Relaxed point defects in CaHg2Pd9 (R-3m)

Each is one defect in a periodic cell, named by the atoms that it adds and removes. Nearby atoms may have rearranged, and its site needn't be the most stable one. Unless it was free, the lattice is the bulk crystal's, which may come from another functional.

One interstitial H atom (CaHHg2Pd9), relaxed in r2SCAN with the lattice free:
13
Lattice="2.5155 4.3569 0.0002 2.5154 -4.3569 -0.0003 -0.0002 11.6189 -9.2253" pbc="T T T"
Pd 3.396 8.804 -6.999
Pd 0.896 10.067 -6.999
Pd 3.24 11.599 -6.999
Hg 2.511 7.252 -4.819
Hg 2.511 4.347 -4.651
Pd 2.511 10.156 -4.698
Pd 1.608 2.879 -2.411
Pd 4.234 4.299 -2.411
Pd 1.691 5.864 -2.411
H 2.511 1.442 -1.822
Pd 2.511 -1.462 -0.075
Pd 2.511 1.442 -0.023
Ca 2.511 4.347 -0.048
